Relaxed crystal structures

Ti3NbIn2C2 (P3m1), relaxed in PBEsol:
{"group": "P3m1", "cell": {"a": 3.108, "c": 14.174}, "sites": [["Ti", "1a", 0, 0, 0], ["Ti", "1a", 0, 0, 0.3388], ["Ti", "1b", "1/3", "2/3", 0.495], ["Nb", "1b", "1/3", "2/3", 0.8351], ["In", "1a", 0, 0, 0.6632], ["In", "1b", "1/3", "2/3", 0.1697], ["C", "1c", "2/3", "1/3", 0.4168], ["C", "1c", "2/3", "1/3", 0.923]]}
